Relaxed structures: amorphous SiO2/HfO2 with an oxide layer of 75% Be and 25% Dy

Each slab has the added oxide between SiO2 below and HfO2 above. Learned potentials melted, quenched and relaxed it. DFT then relaxed only its middle, for up to 12 steps.

A slab (Be6Dy2Hf24O105Si24), relaxed in r2SCAN:
161
Lattice="10.5 0 0 0 10.5 0 0 0 28" pbc="T T F"
O 0.076 7.246 5.1
O 2.615 6.814 5.276
O 7.717 6.801 5.629
O 3.907 4.44 5.68
O 1.752 9.341 5.741
O 5.443 2.107 5.766
O 6.523 4.466 5.817
O 3.986 0.092 5.926
O 5.176 6.732 5.918
Si 1.427 7.761 5.851
Si 9.23 7.217 6.029
Si 3.738 6.014 6.108
O 6.92 10.473 6.112
Si 5.208 3.607 6.243
O 9.103 8.836 6.215
Si 5.449 0.635 6.446
Si 6.545 5.991 6.385
Si 2.524 10.424 6.673
O 1.488 1.186 6.899
Si 8.323 10.082 6.882
O 9.348 0.839 7.084
O 10.342 3.313 7.113
O 9.539 5.99 7.073
O 1.266 7.563 7.468
Si 0.108 1.765 7.594
O 3.376 6.123 7.693
O 5.057 3.62 7.86
Si 10.142 4.735 7.894
O 6.45 5.825 8.036
O 5.37 0.556 8.065
O 2.964 9.984 8.192
O 7.96 9.428 8.309
O 1.083 5.178 8.504
Si 2.001 6.512 8.464
Si 5.653 4.68 8.923
Si 4.172 0.146 9.071
O 0.113 1.564 9.198
O 9.297 4.671 9.311
O 5.277 9.524 9.743
Si 6.946 9.696 9.66
O 2.305 7.251 9.821
O 4.524 5.312 9.867
O 6.596 3.855 9.966
O 3.528 1.111 10.17
O 7.419 0.639 10.27
O 10.014 9.714 10.478
Si 10.302 0.826 10.623
O 9.673 7.019 10.649
O 7.573 8.573 10.67
Si 9.46 5.4 10.77
Si 9.128 8.482 11.121
Si 2.759 7.793 11.256
O 2.758 9.382 11.321
Si 2.699 0.497 11.444
O 1.195 1.026 11.46
O 9.224 1.587 11.549
Si 6.858 4.128 11.543
Si 4.253 5.469 11.455
O 8.118 5.129 11.648
O 0.182 4.786 11.669
O 4.153 7.096 11.706
Si 7.539 1.168 11.86
O 2.854 4.813 11.852
Be 1.514 5.515 11.969
O 5.972 0.552 12.167
O 5.532 4.799 12.222
O 1.59 7.147 12.201
O 7.182 2.756 12.355
O 9.191 8.681 12.738
O 3.422 0.926 12.802
Si 4.902 0.505 13.345
O 8.054 0.548 13.431
Dy 0.367 3.537 13.719
Be 1.852 6.864 13.668
Si 8.694 9.604 13.983
O 1.288 5.503 14.085
O 4.812 9.557 14.065
O 5.243 1.695 14.422
O 1.155 1.619 14.499
O 2.912 7.309 14.61
Be 4.792 3.194 14.676
Be 3.924 8.459 14.766
O 7.524 8.857 14.816
Dy 7.44 2.248 15.009
O 3.374 3.641 15.021
O 9.178 3.604 14.996
O 9.895 10.023 14.954
Be 0.401 0.544 15.326
O 6.007 3.895 15.274
Hf 2.268 5.593 15.919
Hf 2.377 2.223 16.009
O 1.071 3.794 16.101
O 4.269 8.718 16.229
Hf 6.2 9.37 16.158
O 7.125 0.602 16.678
O 0.975 0.727 16.798
O 0.281 5.993 16.795
O 3.745 0.761 16.86
Hf 9.548 4.331 16.925
O 4.201 5.401 16.926
O 7.775 5.596 17.012
O 7.745 3.058 17.151
Hf 6.069 4.49 17.164
O 2.364 7.24 17.246
Hf 2.753 9.375 17.507
O 6.654 8.174 17.587
O 2.439 2.679 18.119
O 0.847 8.962 18.171
O 9.979 2.973 18.308
O 5.62 2.908 18.374
Hf 7.453 1.519 18.458
Be 9.917 9.424 18.498
Hf 0.741 1.577 18.643
Hf 3.954 6.659 18.584
Hf 0.583 6.931 18.556
Hf 7.723 6.855 18.612
Hf 4.125 1.598 18.675
O 9.233 8.114 18.723
O 3.918 8.593 18.775
O 9.38 0.341 18.958
O 5.874 5.748 19.011
O 5.857 0.446 19.106
O 9.433 5.588 19.054
O 2.458 0.313 19.161
O 2.269 5.728 19.187
O 0.616 1.567 20.773
O 4.107 1.567 20.773
O 7.613 1.562 20.771
O 0.619 6.814 20.754
O 4.103 6.815 20.755
O 7.613 6.809 20.752
O 7.615 9.535 20.95
O 0.615 4.285 20.966
O 4.114 4.286 20.966
O 7.614 4.28 20.957
O 0.617 9.539 20.956
O 4.113 9.539 20.956
Hf 5.865 0.152 21.248
Hf 9.366 0.152 21.249
Hf 2.364 5.402 21.245
Hf 5.865 5.397 21.24
Hf 9.364 5.396 21.24
Hf 2.365 0.158 21.253
Hf 0.616 8.062 22.341
Hf 4.113 8.064 22.341
Hf 7.615 8.061 22.336
Hf 0.614 2.815 22.36
Hf 4.114 2.816 22.36
Hf 7.614 2.813 22.356
O 2.364 1.52 22.736
O 5.865 1.517 22.726
O 9.364 1.515 22.728
O 2.363 6.77 22.719
O 5.863 6.768 22.706
O 9.366 6.765 22.708
O 2.364 3.964 22.779
O 5.868 3.962 22.779
O 9.361 3.96 22.778
O 2.365 9.212 22.773
O 5.867 9.208 22.768
O 9.363 9.205 22.766

A slab (Be6Dy2Hf24O105Si24), relaxed in r2SCAN:
161
Lattice="10.5 0 0 0 10.5 0 0 0 28" pbc="T T F"
O 3.533 9.895 5.434
O 1.272 0.677 5.523
O 3.287 2.171 5.49
O 3.229 7.18 5.783
O 9.991 2.781 5.877
Si 2.821 0.724 6.037
O 2.45 4.68 6
O 9.232 0.253 6.226
O 5.011 3.895 6.177
Si 0.002 1.269 6.284
O 7.404 2.807 6.333
Si 3.462 3.5 6.396
Si 3.416 8.642 6.464
Si 2.376 6.126 6.695
Si 8.826 3.444 6.804
O 8.62 5.064 6.903
O 0.836 6.633 6.857
Si 6.089 3.212 7.181
O 1.993 8.897 7.26
O 4.726 8.61 7.397
O 7.237 9.408 7.351
Si 8.752 9.887 7.525
O 3.221 0.674 7.643
O 6.768 6.92 7.597
O 9.786 8.64 7.698
O 0.48 1.343 7.843
Si 0.744 7.982 7.787
O 5.498 1.942 8.003
O 3.233 3.182 7.996
Si 7.53 5.58 8.019
Si 6.188 8.374 8.015
O 6.457 4.384 8.232
O 3.021 6.167 8.21
O 9.069 2.975 8.347
Si 3.953 1.817 8.545
O 8.807 0.345 8.845
Si 9.789 1.639 8.904
O 1.148 7.543 9.326
O 8.182 5.86 9.495
Si 2.265 6.372 9.649
O 6.239 8.646 9.602
O 3.712 1.825 10.122
O 1.54 5.048 10.172
O 10.192 1.737 10.432
O 3.479 6.778 10.675
Be 2.067 3.963 10.996
Si 7.654 5.745 11.015
O 6.009 5.899 11.05
O 5.92 2.973 11.072
Si 6.19 9.259 11.101
O 5.42 0.135 11.265
Si 4.386 2.656 11.329
O 8.05 4.279 11.648
O 3.511 3.994 11.705
Si 4.742 6.722 11.665
Si 0.438 1.486 11.819
O 1.546 2.689 11.786
O 7.67 9.323 11.793
O 1.208 0.056 11.966
O 8.354 6.821 11.99
O 5.321 8.192 11.961
Si 6.848 3.433 12.322
Be 4.706 0.344 12.562
Si 8.492 8.267 12.707
O 4.185 1.863 12.768
O 10.038 8.692 12.809
O 2.164 8.271 12.927
Si 0.999 9.339 13.049
O 10.103 1.693 13.148
O 7.122 2.213 13.332
O 6.048 4.487 13.269
O 4.236 6.429 13.257
Hf 2.557 3.154 13.56
Be 3.256 7.637 13.701
O 1.166 4.514 13.809
O 4.813 10.248 13.921
O 7.917 8.163 14.24
O 1.005 9.97 14.587
Dy 8.847 2.264 14.684
Hf 5.306 5.318 14.814
O 2.367 1.706 14.924
Dy 5.521 1.557 15.027
O 3.681 4.106 14.986
O 9.382 4.575 15.092
Be 4.377 9.458 15.097
Si 0.485 5.001 15.173
O 3.58 8.133 15.171
Si 1.284 0.691 15.589
O 1.127 6.449 15.636
O 7.447 0.89 15.73
O 6.472 3.793 15.806
O 10.498 1.533 16.119
O 6.664 6.333 16.114
Hf 8.047 8.091 16.191
O 0.953 4.011 16.41
O 4.837 10.167 16.376
O 9.363 9.455 16.625
Hf 8.044 4.764 16.698
O 4.234 5.911 16.664
O 9.143 6.536 16.816
Hf 2.666 7.297 16.785
O 4.467 2.541 16.913
O 1.845 0.091 17.053
Be 7.786 1.34 17.134
O 8.473 2.783 17.15
Hf 2.986 4.02 17.071
Be 2.784 1.137 17.846
O 6.671 8.269 17.787
O 2.001 2.47 18.036
Hf 10.472 2.718 17.973
O 2.033 5.686 17.978
O 1.324 8.137 17.952
Hf 5.586 6.486 18.104
Hf 0.03 9.691 18.145
O 6.676 1.101 18.23
Hf 5.439 9.926 18.185
Hf 5.794 3.012 18.292
Hf 0.126 6.407 18.263
O 6.813 4.807 18.373
O 4.169 7.986 18.486
O 9.677 4.566 18.562
O 9.676 0.993 18.7
O 4.268 4.402 18.712
O 3.97 0.777 18.753
O 9.486 8.049 18.826
O 5.399 2.777 20.336
O 5.4 6.278 20.332
O 0.15 9.77 20.35
O 5.398 9.779 20.335
O 0.152 2.771 20.352
O 0.152 6.273 20.353
O 2.874 2.777 20.534
O 8.126 2.779 20.541
O 2.871 6.276 20.529
O 8.128 6.281 20.541
O 2.872 9.773 20.531
O 8.124 9.783 20.542
Hf 3.991 1.026 20.817
Hf 9.242 1.029 20.837
Hf 3.99 4.528 20.817
Hf 9.243 4.529 20.837
Hf 3.99 8.026 20.814
Hf 9.242 8.032 20.835
Hf 1.411 2.773 21.931
Hf 6.652 2.78 21.924
Hf 1.41 6.274 21.931
Hf 6.652 6.281 21.921
Hf 1.409 9.772 21.93
Hf 6.651 9.781 21.924
O 0.119 1.023 22.305
O 2.561 1.023 22.349
O 5.361 1.033 22.292
O 0.115 4.522 22.31
O 2.558 4.527 22.349
O 5.359 4.534 22.291
O 0.115 8.03 22.308
O 2.559 8.021 22.349
O 5.359 8.031 22.288
O 7.802 1.033 22.359
O 7.799 4.531 22.354
O 7.799 8.032 22.355

A slab (Be6Dy2Hf24O105Si24), relaxed in r2SCAN:
161
Lattice="10.5 0 0 0 10.5 0 0 0 28" pbc="T T F"
O 6.418 1.572 5.293
O 6.151 4.342 5.319
O 4.098 6.416 5.294
O 1.29 6.825 5.339
O 9.166 7.465 5.439
O 8.534 3.008 5.466
O 7.341 9.453 5.6
O 0.769 2.7 5.865
Si 6.956 3.012 5.863
O 10.021 4.987 5.928
Si 5.498 5.743 5.927
O 6.619 6.899 5.87
O 4.811 10.078 5.858
Si 2.75 7.057 6.033
Si 6.309 0.128 6.053
Si 10.364 6.546 6.069
Si 7.791 7.989 6.153
O 2.642 0.963 6.323
Si 9.867 3.431 6.274
O 2.774 8.665 6.264
Si 3.431 10.082 6.687
Si 2.055 2.389 6.821
O 3.116 3.634 6.842
O 5.06 5.32 7.433
O 2.64 6.227 7.427
O 6.863 2.955 7.496
O 6.517 0.387 7.638
O 10.346 6.828 7.68
O 9.66 3.035 7.848
Si 3.524 4.917 7.786
O 8.091 8.083 7.761
O 3.594 10.123 8.293
O 1.585 2.335 8.38
Si 6.589 1.735 8.523
Si 9.029 7.041 8.6
O 8.13 5.674 8.774
Si 0.254 3.002 9.058
O 3.229 4.722 9.365
O 7.751 1.033 9.509
O 5.434 2.148 9.515
O 0.651 4.434 9.642
O 6.035 7.186 9.72
Si 3.053 9.746 9.812
O 9.638 7.782 9.875
O 1.555 9.261 9.851
Si 6.96 5.842 9.954
Be 0.746 7.939 10.019
O 5.932 4.6 10.138
Dy 6.413 9.413 10.113
O 9.982 2.239 10.262
Si 1.937 5.207 10.307
O 1.676 6.753 10.317
O 4.241 8.733 10.397
O 3.369 0.668 10.565
Si 8.541 1.76 10.764
Si 5.852 3.135 10.786
Be 4.805 7.333 10.842
O 7.419 2.854 11.203
O 7.674 6.103 11.391
Si 4.259 1.057 11.848
O 2.234 4.649 11.801
O 5.689 0.247 11.862
O 8.793 0.656 11.899
O 4.739 2.651 11.854
O 6.872 8.642 12.03
O 5.229 6.722 12.191
Si 6.802 7.039 12.42
O 3.34 0.629 13.094
Be 6.224 9.819 13.095
Si 2.079 4.594 13.406
Si 8.699 0.767 13.523
O 0.94 3.496 13.771
O 7.577 6.97 13.838
O 8.257 2.281 13.908
O 7.696 10.053 13.942
O 3.527 4.173 14.058
O 1.628 5.966 14.139
O 10.114 0.673 14.338
O 2.763 8.573 14.345
O 5.062 9.774 14.342
Si 3.41 10.056 14.323
Hf 9.92 2.945 14.836
O 0.01 8.539 14.908
Be 7.076 6.403 15.213
Hf 8.547 8.542 15.203
O 2.495 0.363 15.429
O 6.38 4.961 15.371
Hf 1.559 7.424 15.429
Hf 4.455 4.129 15.718
O 6.37 7.826 15.813
Be 5.557 9.284 15.795
Be 7.508 4.018 15.869
O 9.012 4.314 15.871
Hf 0.658 0.015 16.13
O 8.57 6.805 16.155
O 6.55 10.44 16.374
O 10.411 1.971 16.506
O 4.771 2.108 16.736
O 7.141 2.752 16.713
O 4.051 5.875 16.699
O 9.116 9.704 16.743
O 2.821 3.723 16.797
O 4.408 8.955 16.869
Si 6.24 1.382 16.982
O 1.572 8.926 17.074
O 1.158 6.222 17.189
Hf 5.532 7.176 17.559
Hf 8.962 5.998 17.913
O 1.616 0.98 18.039
O 6.969 5.584 17.996
Hf 2.605 5.375 18.173
Hf 3.196 2.328 18.29
Hf 3.107 9.37 18.281
Hf 0.051 2.361 18.447
Hf 7.949 9.813 18.411
O 6.759 1.135 18.523
O 6.615 8.419 18.546
O 1.544 3.697 18.813
O 9.227 4 18.801
O 3.837 7.471 18.849
O 4.07 0.565 18.898
Dy 6.89 3.447 18.893
O 4.413 3.976 18.917
O 9.286 7.645 18.877
O 9.467 0.724 18.971
O 2.847 2.362 20.54
O 8.097 2.362 20.543
O 2.847 5.864 20.541
O 8.097 5.863 20.543
O 2.848 9.362 20.54
O 8.097 9.36 20.542
O 0.124 2.359 20.743
O 5.376 2.361 20.738
O 0.125 5.859 20.741
O 5.376 5.86 20.737
O 0.126 9.359 20.74
O 5.375 9.361 20.737
Hf 4.264 0.612 21.025
Hf 9.514 0.607 21.027
Hf 4.264 4.112 21.023
Hf 9.513 4.108 21.029
Hf 4.263 7.611 21.023
Hf 9.513 7.608 21.028
Hf 1.6 2.358 22.128
Hf 6.849 2.36 22.128
Hf 1.601 5.858 22.128
Hf 6.85 5.86 22.128
Hf 1.602 9.357 22.127
Hf 6.849 9.36 22.127
O 2.897 0.61 22.497
O 5.704 0.611 22.55
O 8.146 0.609 22.5
O 2.896 4.11 22.496
O 8.145 4.112 22.501
O 2.897 7.611 22.499
O 5.705 7.611 22.549
O 8.146 7.611 22.502
O 0.455 0.607 22.553
O 0.455 4.109 22.555
O 5.704 4.112 22.551
O 0.457 7.608 22.552

A slab (Be6Dy2Hf24O105Si24), relaxed in r2SCAN:
161
Lattice="10.5 0 0 0 10.5 0 0 0 28" pbc="T T F"
O 2.559 4.74 5.34
O 5.259 4.156 5.409
O 4.433 6.752 5.353
O 10.474 4.151 5.676
Si 4.066 5.213 5.787
O 2.59 8.597 5.786
O 5.133 9.379 5.849
O 5.955 1.586 5.894
O 7.864 3.404 6.087
O 10.284 9.016 6.064
Si 4.122 8.143 6.192
Si 6.244 3.152 6.274
Si 1.242 4.993 6.291
O 0.971 6.608 6.322
O 7.634 10.082 6.351
Si 6.064 0.06 6.508
Si 1.165 8.214 6.494
Si 9.262 3.897 6.751
Si 8.955 9.348 6.99
O 3.843 5.244 7.386
O 9.126 5.378 7.393
O 8.441 7.936 7.564
O 5.896 3.523 7.819
O 1.379 4.453 7.843
O 4.256 7.725 7.791
O 5.434 0.229 8.007
O 9.848 2.943 7.966
O 1.408 8.662 8.027
O 6.817 6.023 8.167
Si 8.358 6.497 8.243
O 9.446 10.3 8.204
Si 3.867 6.323 8.58
Si 0.545 3.571 8.94
Si 6.134 4.733 8.881
O 2.403 6.529 9.245
Si 5.907 0.302 9.513
O 1.089 2.115 9.506
Si 1.68 7.978 9.482
Si 8.848 0.371 9.579
O 4.851 5.494 9.579
O 8.439 1.932 9.686
O 7.369 10.137 9.653
O 8.832 6.536 9.799
O 7.07 4.143 10.046
O 5.989 1.732 10.334
O 0.542 4.47 10.322
O 0.301 8.015 10.321
O 2.853 8.714 10.29
O 4.709 10.35 10.525
Si 7.346 2.665 10.624
O 10.045 0.214 10.671
Si 0.696 1.341 10.903
Si 9.403 7.499 10.996
O 5.515 8.104 11.136
Si 4.109 8.946 11.246
O 8.172 8.481 11.414
O 2.051 0.767 11.595
Be 5.434 0.756 11.723
O 2.645 3.281 11.691
Si 1.102 3.863 11.77
O 0.145 2.515 11.917
O 7.605 2.605 12.157
Si 6.717 8.642 12.173
O 9.829 6.924 12.437
Si 2.917 1.863 12.481
O 6.426 10.251 12.481
O 4.491 1.528 12.623
O 3.711 9.121 12.742
O 1.032 4.749 13.08
O 6.603 7.785 13.519
Dy 8.156 3.682 13.905
O 2.314 2.017 13.969
O 6.229 4.684 13.986
Si 9.896 6.931 14.059
Be 3.198 8.941 14.165
Be 4.888 4.011 14.347
O 3.86 5.182 14.285
Dy 5.81 0.899 14.516
O 9.289 5.505 14.502
O 0.967 6.956 14.616
O 2.214 9.989 14.672
Hf 1.99 5.187 14.825
Hf 5.631 6.501 14.761
Si 1.86 0.961 15.147
O 7.335 2.133 15.069
O 4.639 2.719 15.118
O 3.974 7.933 15.066
O 9.394 8.05 15.119
O 0.367 1.385 15.54
O 7.284 6.277 15.909
Be 8.668 5.428 16.01
O 8.813 3.845 16.24
O 1.528 3.915 16.262
O 2.683 1.221 16.595
Be 7.653 2.698 16.561
O 4.893 6.012 16.638
O 5.521 0.666 16.661
O 2.172 6.354 16.693
Hf 0.391 7.67 16.663
Hf 10.401 2.72 16.986
O 5.851 8.454 16.989
O 8.727 1.614 17.14
Hf 4.494 2.393 17.085
Hf 3.814 7.766 17.129
O 9.412 6.198 17.204
O 1.872 8.926 17.229
Hf 7.762 7.686 17.331
O 6.281 3.436 17.401
O 9.561 8.936 17.48
O 3.768 3.943 18.209
Hf 2.337 0.064 18.325
Hf 2.075 5.084 18.311
Hf 5.559 5.141 18.295
Hf 8.946 0.131 18.423
Hf 5.763 10.143 18.402
O 0.249 4.116 18.496
O 3.922 9.254 18.546
O 0.438 1.092 18.605
Be 9.939 5.496 18.599
O 7.152 6.404 18.741
O 7.487 9.169 18.73
O 3.969 1.263 18.803
O 3.822 6.47 18.821
O 0.597 6.613 18.812
O 7.208 1.12 18.931
O 2.14 0.074 20.457
O 5.638 0.074 20.457
O 9.142 0.074 20.458
O 2.138 5.325 20.456
O 5.64 5.325 20.456
O 9.141 5.325 20.455
O 2.14 2.599 20.649
O 9.137 2.6 20.649
O 2.139 7.851 20.648
O 9.139 7.851 20.649
O 5.64 2.6 20.652
O 5.639 7.851 20.651
Hf 0.388 1.485 20.939
Hf 3.889 1.485 20.94
Hf 7.388 1.485 20.941
Hf 0.388 6.735 20.938
Hf 3.889 6.736 20.938
Hf 7.389 6.736 20.939
Hf 2.14 4.071 22.039
Hf 5.64 4.072 22.039
Hf 9.139 4.072 22.039
Hf 2.139 9.321 22.04
Hf 5.64 9.321 22.041
Hf 9.14 9.321 22.041
O 0.39 0.116 22.414
O 3.889 0.115 22.415
O 7.389 0.114 22.414
O 0.388 5.366 22.412
O 3.888 5.365 22.412
O 7.391 5.365 22.412
O 0.388 2.924 22.462
O 3.889 2.924 22.465
O 7.389 2.923 22.467
O 0.39 8.173 22.464
O 3.888 8.173 22.464
O 7.39 8.173 22.466

A slab (Be6Dy2Hf24O105Si24), relaxed in r2SCAN:
161
Lattice="10.5 0 0 0 10.5 0 0 0 28" pbc="T T F"
O 8.712 0.802 5.355
O 3.571 0.845 5.522
O 0.924 1.578 5.469
O 3.072 6.178 5.51
O 9.361 3.34 5.597
O 2.744 3.464 5.61
O 8.337 8.736 5.796
O 6.132 10.405 5.753
Si 9.87 1.815 5.934
O 0.664 5.128 5.918
Si 2.43 1.911 6.039
O 8.807 6.131 6.006
O 4.128 8.732 5.98
Si 7.721 10.218 6.098
Si 2.249 4.91 6.159
Si 9.651 4.77 6.34
Si 4.583 10.281 6.279
Si 3.612 7.319 6.567
Si 8.448 7.494 6.836
O 4.711 6.505 7.445
O 9.931 1.533 7.538
O 7.008 7.413 7.53
O 2.352 7.602 7.576
O 2.51 1.845 7.666
O 7.852 10.403 7.711
O 2.392 4.998 7.784
O 4.439 0.126 7.882
O 9.295 4.494 7.913
O 9.434 7.773 8.114
O 7.606 2.42 8.207
O 6.715 4.896 8.295
Si 6.062 6.389 8.305
Si 8.604 1.15 8.392
Si 2.115 6.365 8.615
Si 3.667 1.329 8.684
Si 7.96 3.932 8.665
O 4.771 2.489 9.06
O 0.762 6.63 9.405
Si 9.873 7.426 9.639
O 3.225 6.453 9.769
O 5.897 6.948 9.786
O 9.166 0.822 9.863
O 3.053 0.54 9.988
O 8.286 3.939 10.254
O 2.767 3.803 10.415
Si 4.346 3.313 10.477
O 9.883 8.824 10.455
O 9.145 6.341 10.608
O 5.233 4.608 10.754
Si 9.126 10.165 11.02
O 2.42 8.574 11.101
O 0.216 4.19 11.16
Si 9.214 4.826 11.24
Si 5.647 6.138 11.157
Si 2.954 7.035 11.242
Si 2.97 10.095 11.29
O 7.597 10.009 11.415
Si 1.754 4.38 11.565
O 4.454 2.29 11.761
O 4.413 6.91 11.928
O 1.951 5.971 11.972
O 6.925 6.143 12.02
O 4.459 9.876 11.989
O 10 0.167 12.336
O 2.063 0.372 12.388
O 7.229 2.66 12.465
Dy 6.385 0.78 12.572
O 2.186 3.492 12.846
Be 3.408 2.488 12.864
O 8.857 4.912 12.869
Be 8.048 6.318 12.956
Si 0.737 0.366 13.336
Si 4.626 9.019 13.419
O 6.074 8.323 13.45
O 8.559 7.511 13.761
O 3.266 8.321 13.818
Hf 7.308 3.639 14.061
O 7.838 10.163 14.202
O 0.686 1.706 14.279
O 3.26 1.979 14.291
Be 1.92 2.852 14.31
Si 7.479 8.563 14.268
O 6.312 5.45 14.466
O 0.914 9.646 14.476
O 4.971 10.251 14.462
Be 2.075 8.578 14.64
O 5.77 2.28 14.718
Be 4.458 1.24 14.832
O 8.593 2.329 15.001
Be 8.191 0.793 15.224
O 1.359 3.888 15.426
Dy 0.46 5.903 15.895
O 7.071 8.251 15.87
O 1.775 7.83 15.967
Hf 10.374 2.581 16.082
Hf 5.621 5.799 16.206
O 9.554 0.494 16.281
O 9.495 4.381 16.34
O 6.929 0.71 16.389
O 6.876 4.043 16.397
O 4.3 4.205 16.412
O 4.549 7.672 16.414
O 9.645 7.685 16.399
O 4.312 0.811 16.497
Hf 0.215 9.317 16.523
Hf 5.592 9.528 16.686
Hf 5.675 2.494 16.802
O 1.733 2.321 17.484
O 1.78 5.834 17.6
O 6.976 6.119 17.702
O 1.763 9.657 17.729
Hf 2.894 4.171 17.815
Hf 3.044 7.59 17.757
Hf 8.223 4.3 17.903
Hf 8.22 7.697 17.852
Hf 8.218 0.708 17.964
Hf 2.921 0.785 17.96
O 9.532 2.456 18.153
O 6.979 9.409 18.159
O 7.02 2.411 18.301
O 4.242 9.431 18.309
O 9.562 9.46 18.334
O 4.216 2.499 18.396
O 4.169 5.938 18.352
O 9.404 5.986 18.424
O 3.086 0.714 20.004
O 8.338 0.708 20.002
O 3.086 4.201 19.995
O 8.341 4.219 19.994
O 3.092 7.69 20.001
O 8.344 7.719 19.993
O 0.364 0.71 20.209
O 5.61 0.711 20.198
O 0.363 4.212 20.196
O 5.615 4.21 20.182
O 0.371 7.713 20.193
O 5.617 7.707 20.184
Hf 4.494 2.462 20.485
Hf 9.752 2.462 20.487
Hf 4.495 5.957 20.479
Hf 9.751 5.965 20.48
Hf 4.503 9.456 20.482
Hf 9.751 9.46 20.492
Hf 1.836 0.708 21.592
Hf 7.082 0.712 21.583
Hf 1.835 4.208 21.584
Hf 7.079 4.215 21.575
Hf 1.835 7.704 21.586
Hf 7.085 7.71 21.575
O 8.371 2.469 21.949
O 8.372 5.969 21.946
O 3.127 9.452 21.949
O 0.684 2.463 22.017
O 3.125 2.461 21.961
O 5.932 2.467 22.008
O 3.125 5.948 21.955
O 0.682 5.963 22.013
O 5.93 5.961 22.004
O 0.686 9.455 22.022
O 5.936 9.458 22.006
O 8.374 9.461 21.958

A slab (Be6Dy2Hf24O105Si24), relaxed in r2SCAN:
161
Lattice="10.5 0 0 0 10.5 0 0 0 28" pbc="T T F"
O 4.519 5.859 5.208
O 6.736 7.377 5.347
O 4.384 8.617 5.31
O 4.951 3.143 5.543
O 5.227 0.574 5.745
O 8.844 5.83 5.685
Si 5.155 7.275 5.731
O 8.979 3.137 5.884
O 2.621 10.382 5.997
O 0.638 4.596 6.142
Si 4.517 4.554 6.199
Si 4.161 9.939 6.216
Si 8.043 7.101 6.282
O 9.036 8.365 6.344
O 8.569 0.456 6.391
Si 9.541 4.578 6.401
O 1.422 2.11 6.452
Si 5.426 1.963 6.56
Si 8.461 1.982 6.906
O 3.075 4.313 6.893
Si 1.598 0.597 7.033
Si 1.624 3.633 7.006
O 6.899 2.22 7.125
Si 9.264 9.726 7.18
O 0.322 10.137 7.225
O 5.689 4.797 7.306
O 5.017 7.252 7.357
O 7.51 6.721 7.779
O 4.508 1.939 7.914
O 4.37 9.854 7.856
O 9.303 4.631 8.034
Si 6.006 6.187 8.078
O 9.339 2.092 8.287
O 2.257 0.732 8.511
O 1.1 3.578 8.559
O 8.564 9.489 8.648
Si 3.866 0.668 8.697
Si 10.008 3.449 8.919
O 5.849 5.973 9.654
O 4.225 0.578 10.226
Si 8.832 9.67 10.275
O 9.715 3.507 10.466
O 10.268 9.014 10.709
O 3.519 6.105 10.774
Si 5.062 6.573 10.905
O 5.147 8.204 10.909
O 8.703 0.575 11.027
O 7.684 8.703 10.996
O 2.228 8.317 11.103
O 0.797 5.973 11.254
Si 4.83 1.228 11.528
O 5.387 2.696 11.453
Si 2.232 6.758 11.474
Si 1.05 9.324 11.645
Si 6.302 8.987 11.719
O 1.454 0.354 11.76
Be 9.204 3.247 11.805
O 5.959 0.09 12.005
O 5.708 6.027 12.287
Be 9.029 0.651 12.548
O 8.242 4.311 12.548
O 3.794 0.947 12.783
O 1.103 3.821 12.839
Si 0.853 5.409 12.803
Be 2.246 0.947 12.867
O 9.683 2.117 12.892
Dy 6.068 3.937 12.987
O 2.208 6.306 13.111
O 0.884 8.776 13.194
O 6.037 8.577 13.3
O 8.768 10.089 13.598
Be 6.116 6.956 13.662
Si 0.411 2.686 13.807
O 10.063 5.818 13.755
Si 8.475 5.259 13.877
O 7.748 6.715 13.864
Hf 5.112 10.315 14.067
O 1.577 1.573 14.182
O 5.919 1.866 14.154
Dy 9.438 8.294 14.314
Be 1.837 8.792 14.456
O 5.1 6.512 14.747
O 3.375 9.326 14.718
O 7.587 4.37 14.946
O 4.546 3.951 14.971
O 10.495 3.494 15.1
Si 5.064 2.443 15.397
O 3.913 1.321 15.571
O 0.828 8.52 15.607
Be 2.283 1.53 15.703
Si 4.518 5.468 15.771
O 5.88 10.001 15.889
O 3.1 5.806 16.485
O 2.011 0.26 16.732
O 5.98 2.582 16.724
O 8.717 7.912 16.65
O 1.953 2.722 16.767
O 9.191 5.267 16.796
Hf 3.882 9.589 16.786
O 5.676 5.266 16.95
O 9.057 2.701 17.108
Hf 0.246 3.873 17.06
Hf 7.529 4.149 17.076
O 9.172 10.352 17.12
Hf 7.316 9.3 17.273
Hf 0.508 9.436 17.355
O 5.344 8.267 17.573
O 2.579 8.461 17.802
O 0.622 5.565 18.227
O 4.089 0.391 18.305
Hf 2.358 6.548 18.262
Hf 9.214 6.716 18.282
O 7.165 0.372 18.529
Hf 9.106 1.35 18.544
Hf 2.192 1.626 18.463
Hf 5.588 1.764 18.583
O 7.549 5.53 18.642
Hf 5.81 6.593 18.556
O 0.5 0.426 18.805
O 0.214 8.093 18.834
O 0.443 2.913 18.918
O 7.508 8.092 18.928
O 3.893 2.844 18.993
O 7.326 2.924 18.95
O 4.013 5.994 19.052
O 2.174 1.765 20.61
O 5.666 1.763 20.611
O 9.161 1.762 20.612
O 2.171 7.021 20.585
O 5.664 7.016 20.589
O 9.162 7.018 20.586
O 2.171 4.291 20.795
O 5.666 4.289 20.805
O 9.167 4.288 20.801
O 2.173 9.548 20.783
O 5.675 9.546 20.786
O 9.171 9.546 20.784
Hf 0.419 3.177 21.093
Hf 3.918 3.173 21.097
Hf 7.416 3.175 21.099
Hf 0.421 8.431 21.064
Hf 3.922 8.429 21.065
Hf 7.421 8.428 21.068
Hf 2.174 0.507 22.187
Hf 5.673 0.507 22.19
Hf 9.171 0.507 22.189
Hf 2.17 5.769 22.174
Hf 5.666 5.769 22.181
Hf 9.168 5.769 22.176
O 0.417 7.061 22.535
O 3.916 7.061 22.543
O 7.415 7.061 22.544
O 0.42 1.802 22.563
O 3.92 1.801 22.572
O 7.415 1.803 22.573
O 0.42 4.621 22.61
O 3.915 4.619 22.618
O 7.418 4.622 22.616
O 0.422 9.859 22.602
O 3.924 9.857 22.602
O 7.425 9.858 22.607
